Relaxed structures: C2/m NbAs2(001) on Fddd TiSi2(010)

5 cells of NbAs2(001) on 4 of TiSi2(010), with [100] along [100]; the film is strained by +2.1% and +0.0% in the plane and −0.6% along its normal. The learned potential PET-MAD placed the film on the substrate, for up to three pairs of terminations. DFT then relaxed up to 6 Å on each side of the interface, with the rest of the substrate held and the rest of the film rigid, and the same atoms of each slab alone.

The interface (40 As, 20 Nb, 48 Si and 24 Ti atoms), relaxed in r2SCAN+rVV10:
132
Lattice="9.5545 0 0 4.7772 8.5082 0 0 0 38.4" pbc="T T F"
Si 3.573 2.115 6.916
Si 8.35 2.115 6.916
Si 5.962 6.37 6.916
Si 10.739 6.37 6.916
Ti 2.394 4.252 7.45
Ti 7.171 4.252 7.45
Ti 4.782 8.506 7.45
Ti 9.56 8.506 7.45
Si 5.971 2.13 8.192
Si 10.749 2.13 8.192
Si 8.36 6.384 8.192
Si 13.137 6.384 8.192
Si 2.391 0.001 8.596
Si 7.168 0.001 8.596
Si 4.779 4.255 8.596
Si 9.556 4.255 8.596
Ti 3.581 2.128 9.524
Ti 8.358 2.128 9.524
Ti 5.969 6.383 9.524
Ti 10.746 6.383 9.524
Si 4.777 0.001 10.207
Si 9.554 0.001 10.207
Si 7.165 4.255 10.207
Si 11.942 4.255 10.207
Si 5.968 2.126 10.764
Si 10.745 2.126 10.764
Si 8.357 6.38 10.764
Si 13.134 6.38 10.764
Ti 2.389 0.001 11.497
Ti 7.166 0.001 11.497
Ti 4.778 4.255 11.497
Ti 9.555 4.255 11.497
Si 3.583 2.127 12.221
Si 8.36 2.127 12.221
Si 5.971 6.381 12.221
Si 10.749 6.381 12.221
Si 0 0 12.843
Si 4.777 0 12.843
Si 2.389 4.254 12.843
Si 7.166 4.254 12.843
Ti 5.966 2.132 13.518
Ti 10.744 2.126 13.61
Ti 3.588 6.377 13.599
Ti 8.364 6.381 13.621
Si 4.799 4.259 14.241
Si 11.924 8.505 14.166
Si 7.16 8.486 14.344
Si 9.55 4.268 14.355
Si 3.583 2.111 14.812
Si 8.345 2.152 14.819
Si 10.735 6.38 14.939
Si 5.992 6.366 14.966
Ti 4.777 8.496 15.613
Ti 2.399 4.259 15.655
Ti 9.496 8.466 15.741
Ti 7.197 4.285 15.81
Si 5.946 2.132 16.108
Si 1.192 2.118 16.315
Si 11.982 8.415 16.531
Si 4.76 4.322 16.7
Si 3.599 6.377 16.883
Si 8.347 6.396 16.899
Si 9.638 4.269 17.018
Si 2.319 0.029 17.062
Ti 3.639 2.142 17.454
Ti 8.288 2.119 17.467
Ti 10.739 6.496 17.745
Ti 5.985 6.33 17.845
Si 5.86 0.793 18.211
Si 14.03 8.389 18.162
Si 2.537 4.429 18.272
Si 6.2 3.314 18.366
Nb 8.465 4.742 19.408
Nb 8.567 8.219 19.424
Nb 3.719 6.445 19.765
Nb 8.377 1.335 19.982
Nb 3.897 3.068 19.954
As 10.455 3.083 20.21
As 5.804 4.889 20.302
As 10.51 6.487 20.282
As 5.826 8.191 20.31
As 5.788 1.327 20.59
As 7.954 6.488 21.61
As 3.144 1.311 21.764
As 7.949 3.174 21.824
As 3.144 4.785 21.871
As 12.688 8.095 21.877
Nb 9.953 4.789 22.326
Nb 9.977 1.392 22.397
Nb 5.185 6.486 22.404
Nb 9.927 8.13 22.404
Nb 5.208 3.152 22.486
As 10.821 3.107 24.245
As 6.039 1.368 24.266
As 6.071 4.837 24.296
As 10.806 6.458 24.26
As 6.047 8.196 24.268
As 8.502 1.377 24.648
As 3.724 3.079 24.648
As 8.502 4.78 24.648
As 3.724 6.482 24.648
As 8.502 8.184 24.648
Nb 4.591 1.395 26.508
Nb 9.368 3.097 26.508
Nb 4.591 4.798 26.508
Nb 9.368 6.5 26.508
Nb 14.145 8.201 26.508
As 1.874 1.396 27.057
As 6.652 3.097 27.057
As 11.429 4.799 27.057
As 6.652 6.501 27.057
As 11.429 8.202 27.057
As 8.904 1.395 28.629
As 4.127 3.096 28.629
As 8.904 4.798 28.629
As 4.127 6.5 28.629
As 8.904 8.201 28.629
Nb 6.182 1.397 29.118
Nb 10.96 3.099 29.118
Nb 6.182 4.8 29.118
Nb 10.96 6.502 29.118
Nb 6.182 8.204 29.118
As 2.192 1.392 31.157
As 6.969 3.093 31.157
As 11.746 4.795 31.157
As 6.969 6.497 31.157
As 11.746 8.198 31.157
As 5.263 1.394 31.587
As 10.04 3.096 31.587
As 5.263 4.797 31.587
As 10.04 6.499 31.587
As 5.263 8.201 31.587

The strained slab of C2/m NbAs2(001) alone (40 As and 20 Nb atoms), relaxed in r2SCAN+rVV10:
60
Lattice="9.5545 0 0 4.7772 8.5082 0 0 0 25.6" pbc="T T F"
As 4.846 1.364 7.038
As 9.624 3.067 7.038
As 4.847 4.768 7.038
As 9.625 6.47 7.038
As 4.846 8.175 7.038
Nb 7.439 1.376 7.391
Nb 2.662 3.078 7.391
Nb 7.439 4.78 7.391
Nb 12.217 6.48 7.391
Nb 7.439 8.182 7.391
As 3.082 1.376 9.215
As 7.859 3.077 9.215
As 3.082 4.779 9.215
As 7.859 6.481 9.215
As 12.636 8.182 9.215
Nb 9.99 1.377 9.334
Nb 5.213 3.079 9.334
Nb 9.99 4.78 9.334
Nb 5.213 6.482 9.334
Nb 9.99 8.184 9.334
As 5.983 1.377 11.262
As 10.76 3.078 11.262
As 5.983 4.78 11.262
As 10.76 6.482 11.262
As 5.983 8.183 11.262
As 8.478 1.365 11.665
As 3.701 3.067 11.665
As 8.478 4.769 11.665
As 3.701 6.47 11.665
As 8.478 8.172 11.665
Nb 4.567 1.383 13.526
Nb 9.345 3.085 13.526
Nb 4.567 4.787 13.526
Nb 9.345 6.488 13.526
Nb 14.122 8.19 13.526
As 1.851 1.384 14.075
As 6.628 3.086 14.075
As 11.406 4.787 14.075
As 6.628 6.489 14.075
As 11.406 8.191 14.075
As 8.881 1.383 15.647
As 4.104 3.085 15.647
As 8.881 4.787 15.647
As 4.104 6.488 15.647
As 8.881 8.19 15.647
Nb 6.159 1.386 16.136
Nb 10.936 3.087 16.136
Nb 6.159 4.789 16.136
Nb 10.936 6.49 16.136
Nb 6.159 8.192 16.136
As 2.168 1.38 18.174
As 6.946 3.082 18.174
As 11.723 4.783 18.174
As 6.946 6.485 18.174
As 11.723 8.187 18.174
As 5.24 1.383 18.604
As 10.017 3.084 18.604
As 5.24 4.786 18.604
As 10.017 6.487 18.604
As 5.24 8.189 18.604

The interface (40 As, 20 Nb, 48 Si and 24 Ti atoms), relaxed in r2SCAN+rVV10:
132
Lattice="9.5545 0 0 4.7772 8.5082 0 0 0 38.4" pbc="T T F"
Si 3.573 2.115 6.864
Si 8.35 2.115 6.864
Si 5.962 6.37 6.864
Si 10.739 6.37 6.864
Ti 2.394 4.252 7.398
Ti 7.171 4.252 7.398
Ti 4.782 8.506 7.398
Ti 9.56 8.506 7.398
Si 5.971 2.13 8.14
Si 10.749 2.13 8.14
Si 8.36 6.384 8.14
Si 13.137 6.384 8.14
Si 2.391 0.001 8.543
Si 7.168 0.001 8.543
Si 4.779 4.255 8.543
Si 9.556 4.255 8.543
Ti 3.581 2.128 9.471
Ti 8.358 2.128 9.471
Ti 5.969 6.383 9.471
Ti 10.746 6.383 9.471
Si 4.777 0.001 10.154
Si 9.554 0.001 10.154
Si 7.165 4.255 10.154
Si 11.942 4.255 10.154
Si 5.968 2.126 10.711
Si 10.745 2.126 10.711
Si 8.357 6.38 10.711
Si 13.134 6.38 10.711
Ti 2.389 0.001 11.444
Ti 7.166 0.001 11.444
Ti 4.778 4.255 11.444
Ti 9.555 4.255 11.444
Si 3.583 2.127 12.169
Si 8.36 2.127 12.169
Si 5.971 6.381 12.169
Si 10.749 6.381 12.169
Si 0 0 12.79
Si 4.777 0 12.79
Si 2.389 4.254 12.79
Si 7.166 4.254 12.79
Ti 5.979 2.129 13.537
Ti 8.359 6.375 13.544
Ti 13.125 6.391 13.539
Ti 1.209 2.115 13.561
Si 4.758 4.256 14.114
Si 9.581 4.257 14.169
Si 7.18 8.497 14.246
Si 7.154 0.003 14.257
Si 3.612 2.112 14.829
Si 8.376 2.12 14.809
Si 5.951 6.38 14.856
Si 10.735 6.404 14.866
Ti 7.179 4.258 15.57
Ti 11.94 4.261 15.552
Ti 4.78 8.503 15.584
Ti 9.555 8.505 15.698
Si 1.303 2.067 16.323
Si 6.014 2.124 16.278
Si 13.078 6.399 16.326
Si 8.342 6.398 16.391
Si 4.713 4.271 16.58
Si 9.55 4.326 16.622
Si 7.176 8.46 16.849
Si 7.201 0.018 16.864
Ti 8.525 2.123 17.52
Ti 3.609 2.163 17.578
Ti 5.913 6.253 17.684
Ti 10.707 6.413 17.745
Si 7.085 4.036 18.125
Si 0.206 0.045 18.212
Si 10.986 3.54 18.338
Si 5.163 0.27 18.487
As 4.696 4.037 18.965
As 8.305 5.939 19.006
As 12.958 6.916 19.178
As 2.836 0.618 19.469
As 7.238 2.028 19.581
Nb 9.328 3.926 20.635
Nb 9.203 0.46 20.744
Nb 4.796 2.057 20.68
Nb 9.243 7.403 20.809
Nb 4.587 5.57 20.998
As 1.716 2.219 21.399
As 11.347 5.568 21.439
As 6.55 7.278 21.529
As 6.635 0.392 21.602
As 6.66 3.941 21.571
As 8.738 2.212 22.823
As 8.719 5.578 22.824
As 3.951 0.526 22.888
As 3.947 3.843 22.874
As 13.515 7.327 22.959
Nb 1.199 0.504 23.484
Nb 5.987 2.186 23.519
Nb 10.738 3.891 23.491
Nb 10.752 7.259 23.525
Nb 5.989 5.61 23.575
As 6.851 0.474 25.382
As 2.074 2.175 25.382
As 6.851 3.877 25.382
As 11.628 5.579 25.382
As 6.851 7.28 25.382
As 9.264 0.515 25.759
As 4.487 2.217 25.759
As 9.264 3.919 25.759
As 4.487 5.62 25.759
As 9.264 7.322 25.759
Nb 5.363 0.502 27.609
Nb 10.14 2.204 27.609
Nb 5.363 3.906 27.609
Nb 10.14 5.607 27.609
Nb 5.363 7.309 27.609
As 2.64 0.499 28.188
As 7.417 2.201 28.188
As 2.64 3.903 28.188
As 7.417 5.604 28.188
As 12.195 7.306 28.188
As 9.667 0.502 29.758
As 4.89 2.203 29.758
As 9.667 3.905 29.758
As 4.89 5.607 29.758
As 9.667 7.308 29.758
Nb 6.95 0.498 30.27
Nb 2.173 2.2 30.27
Nb 6.95 3.901 30.27
Nb 11.727 5.603 30.27
Nb 6.95 7.304 30.27
As 3.657 0.497 31.669
As 8.434 2.198 31.669
As 3.657 3.9 31.669
As 8.434 5.602 31.669
As 13.211 7.303 31.669

The strained slab of C2/m NbAs2(001) alone (40 As and 20 Nb atoms), relaxed in r2SCAN+rVV10:
60
Lattice="9.5545 0 0 4.7772 8.5082 0 0 0 25.6" pbc="T T F"
As 8.491 2.287 6.532
As 13.302 7.162 6.523
As 5.38 3.688 6.718
As 10.164 5.748 6.73
As 3.079 0.478 6.924
Nb 9.265 0.47 8.177
Nb 9.364 3.793 8.25
Nb 4.6 5.654 8.247
Nb 4.447 2.09 8.412
Nb 9.22 7.356 8.416
As 6.55 0.466 8.867
As 1.784 2.132 8.861
As 6.724 3.867 8.899
As 11.511 5.584 8.911
As 6.556 7.31 8.883
As 8.749 2.129 10.339
As 3.966 3.899 10.342
As 13.526 7.316 10.339
As 8.744 5.541 10.35
As 4.013 0.469 10.532
Nb 1.243 0.472 10.939
Nb 6.022 2.156 10.936
Nb 10.78 3.873 10.941
Nb 6.001 5.575 10.946
Nb 10.791 7.279 10.93
As 6.89 0.456 12.808
As 2.113 2.157 12.808
As 6.89 3.859 12.808
As 11.667 5.561 12.808
As 6.89 7.262 12.808
As 9.303 0.497 13.184
As 4.526 2.199 13.184
As 9.303 3.9 13.184
As 4.526 5.602 13.184
As 9.303 7.304 13.184
Nb 5.402 0.484 15.035
Nb 10.179 2.186 15.035
Nb 5.402 3.888 15.035
Nb 10.179 5.589 15.035
Nb 5.402 7.291 15.035
As 2.679 0.481 15.613
As 7.456 2.183 15.613
As 2.679 3.885 15.613
As 7.456 5.586 15.613
As 12.233 7.288 15.613
As 9.706 0.484 17.183
As 4.928 2.185 17.183
As 9.706 3.887 17.183
As 4.928 5.588 17.183
As 9.706 7.29 17.183
Nb 6.989 0.48 17.696
Nb 2.212 2.181 17.696
Nb 6.989 3.883 17.696
Nb 11.766 5.585 17.696
Nb 6.989 7.286 17.696
As 3.696 0.478 19.095
As 8.473 2.18 19.095
As 3.696 3.882 19.095
As 8.473 5.583 19.095
As 13.25 7.285 19.095

The interface (40 As, 20 Nb, 48 Si and 24 Ti atoms), relaxed in r2SCAN+rVV10:
132
Lattice="9.5545 0 0 4.7772 8.5082 0 0 0 38.4" pbc="T T F"
Si 3.573 2.115 7.115
Si 8.35 2.115 7.115
Si 5.962 6.37 7.115
Si 10.739 6.37 7.115
Ti 2.394 4.252 7.649
Ti 7.171 4.252 7.649
Ti 4.782 8.506 7.649
Ti 9.56 8.506 7.649
Si 5.971 2.13 8.391
Si 10.749 2.13 8.391
Si 8.36 6.384 8.391
Si 13.137 6.384 8.391
Si 2.391 0.001 8.794
Si 7.168 0.001 8.794
Si 4.779 4.255 8.794
Si 9.556 4.255 8.794
Ti 3.581 2.128 9.722
Ti 8.358 2.128 9.722
Ti 5.969 6.383 9.722
Ti 10.746 6.383 9.722
Si 4.777 0.001 10.405
Si 9.554 0.001 10.405
Si 7.165 4.255 10.405
Si 11.942 4.255 10.405
Si 5.968 2.126 10.963
Si 10.745 2.126 10.963
Si 8.357 6.38 10.963
Si 13.134 6.38 10.963
Ti 2.389 0.001 11.696
Ti 7.166 0.001 11.696
Ti 4.778 4.255 11.696
Ti 9.555 4.255 11.696
Si 3.583 2.127 12.42
Si 8.36 2.127 12.42
Si 5.971 6.381 12.42
Si 10.749 6.381 12.42
Si 0 0 13.041
Si 4.777 0 13.041
Si 2.389 4.254 13.041
Si 7.166 4.254 13.041
Ti 5.979 2.121 13.841
Ti 10.749 2.132 13.814
Ti 8.352 6.385 13.795
Ti 13.133 6.383 13.829
Si 2.389 0.001 14.443
Si 4.791 4.249 14.443
Si 9.537 4.258 14.415
Si 11.934 8.506 14.563
Si 3.607 2.112 15.113
Si 8.362 2.116 15.112
Si 5.97 6.384 15.094
Si 10.732 6.397 15.095
Ti 2.407 4.269 15.699
Ti 7.142 4.221 15.829
Ti 14.317 8.501 15.82
Ti 9.544 8.495 15.864
Si 1.236 2.16 16.603
Si 8.301 6.384 16.561
Si 13.122 6.372 16.6
Si 5.971 2.095 16.668
Si 9.612 4.228 16.901
Si 2.413 0.007 16.977
Si 4.768 4.252 17.002
Si 11.942 8.471 17.192
Ti 8.376 2.167 17.866
Ti 10.715 6.295 17.896
Ti 5.916 6.397 17.88
Ti 3.638 2.138 17.963
Si 11.828 4.136 18.231
Si 0.572 0.513 18.352
Si 7.778 4.74 18.378
Si 9.091 8.094 18.587
As 4.829 4.392 19.65
As 5.052 1.192 20.105
As 9.645 2.868 20.098
As 9.705 5.454 20.143
As 5.157 7.513 20.104
As 12.128 6.02 20.241
As 7.476 0.958 20.262
As 2.491 2.486 20.389
As 7.562 7.581 20.455
As 7.124 4.155 20.635
Nb 3.442 4.285 22.134
Nb 13.049 7.696 22.152
Nb 3.481 0.872 22.273
Nb 8.232 2.546 22.312
Nb 8.236 5.905 22.299
As 10.3 7.649 22.83
As 0.754 0.86 22.863
As 5.49 2.592 22.87
As 10.302 4.246 22.908
As 5.498 5.954 22.853
As 12.436 5.966 24.232
As 7.667 0.818 24.304
As 2.882 2.584 24.284
As 7.672 7.664 24.316
As 7.658 4.243 24.367
Nb 4.926 0.853 24.909
Nb 9.703 2.555 24.909
Nb 4.926 4.257 24.909
Nb 9.703 5.958 24.909
Nb 4.926 7.66 24.909
As 1.013 0.836 26.772
As 5.79 2.537 26.772
As 10.567 4.239 26.772
As 5.79 5.941 26.772
As 10.568 7.642 26.772
As 3.487 0.842 27.171
As 8.264 2.544 27.171
As 3.487 4.246 27.171
As 8.264 5.947 27.171
As 13.041 7.649 27.171
Nb 9.074 0.843 29.094
Nb 4.296 2.545 29.094
Nb 9.074 4.246 29.094
Nb 4.296 5.948 29.094
Nb 9.074 7.649 29.094
As 6.435 0.843 29.247
As 1.657 2.544 29.247
As 6.435 4.246 29.247
As 11.212 5.947 29.247
As 6.435 7.649 29.247
Nb 1.882 0.844 31.124
Nb 6.659 2.545 31.124
Nb 11.436 4.247 31.124
Nb 6.659 5.948 31.124
Nb 11.436 7.65 31.124
As 4.492 0.841 31.431
As 9.269 2.543 31.431
As 4.492 4.244 31.431
As 9.269 5.946 31.431
As 4.492 7.647 31.431

The strained slab of C2/m NbAs2(001) alone (40 As and 20 Nb atoms), relaxed in r2SCAN+rVV10:
60
Lattice="9.5545 0 0 4.7772 8.5082 0 0 0 25.6" pbc="T T F"
As 4.277 0.839 6.973
As 9.054 2.541 6.973
As 4.277 4.242 6.973
As 9.054 5.944 6.973
As 13.831 7.646 6.973
As 7.349 0.837 7.521
As 2.572 2.538 7.521
As 7.35 4.24 7.521
As 12.127 5.942 7.521
As 7.349 7.643 7.521
Nb 3.464 0.842 9.445
Nb 8.241 2.543 9.445
Nb 3.464 4.245 9.445
Nb 8.241 5.947 9.445
Nb 13.018 7.648 9.445
As 0.75 0.832 9.998
As 5.527 2.533 9.998
As 10.305 4.235 9.998
As 5.527 5.936 9.998
As 10.305 7.638 9.998
As 7.663 0.836 11.506
As 2.886 2.537 11.506
As 7.663 4.239 11.506
As 12.44 5.941 11.506
As 7.663 7.642 11.506
Nb 4.936 0.83 12.07
Nb 9.713 2.531 12.07
Nb 4.936 4.233 12.07
Nb 9.713 5.934 12.07
Nb 4.936 7.636 12.07
As 1.023 0.812 13.933
As 5.8 2.514 13.933
As 10.577 4.215 13.933
As 5.8 5.917 13.933
As 10.577 7.618 13.933
As 3.497 0.819 14.332
As 8.274 2.52 14.332
As 3.497 4.222 14.332
As 8.274 5.923 14.332
As 13.051 7.625 14.332
Nb 9.083 0.819 16.256
Nb 4.306 2.521 16.256
Nb 9.083 4.222 16.256
Nb 4.306 5.924 16.256
Nb 9.083 7.626 16.256
As 6.444 0.819 16.408
As 1.667 2.52 16.408
As 6.444 4.222 16.408
As 11.221 5.924 16.408
As 6.444 7.625 16.408
Nb 1.892 0.82 18.286
Nb 6.669 2.521 18.286
Nb 11.446 4.223 18.286
Nb 6.669 5.924 18.286
Nb 11.446 7.626 18.286
As 4.502 0.817 18.593
As 9.279 2.519 18.593
As 4.502 4.22 18.593
As 9.279 5.922 18.593
As 4.502 7.624 18.593
